Relaxed structures: I-42d CuInS2(110) on Pm-3m PbTiO3(110)

1 cell of CuInS2(110) on 2 of PbTiO3(110), with [1-1-1] along [1-11]; the film is strained by +1.1% and +0.1% in the plane and −0.4% along its normal. The learned potential PET-MAD placed the film on the substrate, for up to three pairs of terminations. DFT then relaxed up to 6 Å on each side of the interface, with the rest of the substrate held and the rest of the film rigid, and the same atoms of each slab alone.

The interface (12 Cu, 12 In, 42 O, 14 Pb, 24 S and 14 Ti atoms), relaxed in r2SCAN+rVV10:
118
Lattice="3.9296 5.5573 0 -3.9296 5.5573 0 0 0 56" pbc="T T F"
O -1.952 3.833 7.058
O 1.977 3.833 7.058
Pb 0.018 4.952 7.516
Pb 0.018 10.509 7.516
O 0.009 2.857 8.512
O 0.009 8.415 8.512
Ti -1.95 2.837 8.691
Ti 1.98 2.837 8.691
O -1.956 6.783 9.668
O 1.974 6.783 9.668
O -1.967 4.083 9.964
O 1.962 4.083 9.964
Ti -1.877 5.706 11.167
Ti 2.053 5.706 11.167
O -0.008 5.512 11.306
O -0.008 11.069 11.306
Pb 0.045 3.034 11.384
Pb 0.044 8.591 11.384
O -1.965 4.168 12.626
O 1.965 4.168 12.626
O -1.965 6.947 12.626
O 1.965 6.947 12.626
Pb 0 0 14.015
Ti -1.965 2.779 14.015
O 0 2.779 14.015
Ti 1.965 2.779 14.015
Pb 0 5.557 14.015
O 0 8.336 14.015
O -1.965 4.168 15.405
O 1.965 4.168 15.405
O -1.965 6.947 15.405
O 1.965 6.947 15.405
O 0 0 16.794
Pb 0 2.779 16.794
Ti -1.965 5.557 16.794
O 0 5.557 16.794
Ti 1.965 5.557 16.794
Pb 0 8.336 16.794
O -1.965 4.168 18.183
O 1.965 4.168 18.183
O -1.965 6.947 18.183
O 1.965 6.947 18.183
Pb 0 0 19.573
Ti -1.965 2.779 19.573
O 0 2.779 19.573
Ti 1.965 2.779 19.573
Pb 0 5.557 19.573
O 0 8.336 19.573
O -1.969 4.132 20.936
O 2.005 4.142 20.93
O -1.959 6.923 20.995
O 1.983 6.931 21.006
Pb -0.033 8.53 22.244
Pb -0.049 2.933 22.283
O 0.019 5.447 22.302
Ti -2.012 5.647 22.395
Ti 1.911 5.647 22.386
O 0.015 11.009 22.37
O -1.904 3.988 23.615
O 1.942 3.99 23.591
O -1.913 6.731 23.887
O 1.953 6.704 23.93
Ti 1.96 2.893 25.009
O 0.011 2.406 25.09
Ti -2.005 2.908 25.061
O -0.002 8.319 25.181
Pb -0.042 5.727 25.302
Pb 3.784 5.667 25.436
O 1.566 4.083 26.309
O -1.575 4.091 26.354
In 0.015 3.044 27.481
S -1.912 6.941 27.495
S 2.097 6.852 27.495
Cu 0.132 7.858 27.904
S -0.124 9.636 29.288
Cu 2.001 5.555 29.381
In -1.997 5.444 29.457
S 0.14 4.223 29.635
S 2.092 6.915 31.247
Cu -0.002 2.718 31.366
In -0.011 8.251 31.368
S -2.099 6.9 31.478
S -0.112 4.125 33.184
Cu -1.966 5.499 33.295
In 1.964 5.499 33.294
S 0.111 9.685 33.406
S -1.852 6.906 35.117
In -0.001 2.719 35.23
Cu 0 8.279 35.229
S 1.852 6.903 35.341
S -0.112 9.682 37.054
In -1.966 5.499 37.164
Cu 1.964 5.499 37.165
S 0.111 4.128 37.276
S 2.077 6.906 38.987
Cu 0 2.722 39.099
In -0.001 8.276 39.1
S -2.078 6.903 39.211
S -0.112 4.125 40.924
Cu -1.966 5.499 41.035
In 1.964 5.499 41.034
S 0.111 9.685 41.146
S -1.852 6.906 42.857
In -0.001 2.719 42.97
Cu 0 8.279 42.969
S 1.852 6.903 43.081
S -0.102 9.674 44.788
In -1.983 5.518 44.912
Cu 1.979 5.486 44.921
S 0.097 4.144 45.015
S 2.155 6.954 46.702
In 0.06 8.24 46.836
S -2.099 6.983 46.92
Cu 0.008 2.943 46.995
Cu -1.946 5.144 48.186
In 1.823 5.064 48.235
S 0.073 9.673 48.842
S -0.192 4.051 48.968

The strained slab of I-42d CuInS2(110) alone (12 Cu, 12 In and 24 S atoms), relaxed in r2SCAN+rVV10:
48
Lattice="3.9296 5.5573 0 -3.9296 5.5573 0 0 0 35.84" pbc="T T F"
S 1.75 6.828 7.087
S -1.893 6.888 7.198
In -0.147 2.277 7.787
Cu 0 7.927 7.845
Cu 1.983 5.685 9.036
S -0.132 9.748 9.133
In -1.913 5.459 9.213
S 0.185 4.164 9.335
S 2.064 6.912 11.029
Cu 0.009 2.717 11.131
In -0.022 8.279 11.147
S -2.079 6.886 11.264
S -0.115 4.117 12.972
Cu -1.969 5.491 13.083
In 1.961 5.491 13.081
S 0.108 9.677 13.194
S -1.855 6.898 14.905
In -0.004 2.711 15.018
Cu -0.003 8.271 15.017
S 1.849 6.895 15.129
S -0.115 9.674 16.842
In -1.969 5.491 16.951
Cu 1.961 5.491 16.953
S 0.108 4.12 17.064
S 2.074 6.898 18.775
Cu -0.003 2.714 18.887
In -0.004 8.268 18.888
S -2.081 6.895 18.999
S -0.115 4.117 20.712
Cu -1.969 5.491 20.823
In 1.961 5.491 20.821
S 0.108 9.677 20.934
S -1.855 6.898 22.645
In -0.004 2.711 22.758
Cu -0.003 8.271 22.757
S 1.849 6.895 22.869
S -0.105 9.665 24.576
In -1.986 5.51 24.7
Cu 1.976 5.478 24.708
S 0.094 4.136 24.802
S 2.152 6.946 26.49
In 0.057 8.232 26.624
S -2.102 6.975 26.708
Cu 0.005 2.935 26.782
Cu -1.949 5.136 27.973
In 1.82 5.056 28.023
S 0.07 9.665 28.63
S -0.195 4.043 28.756
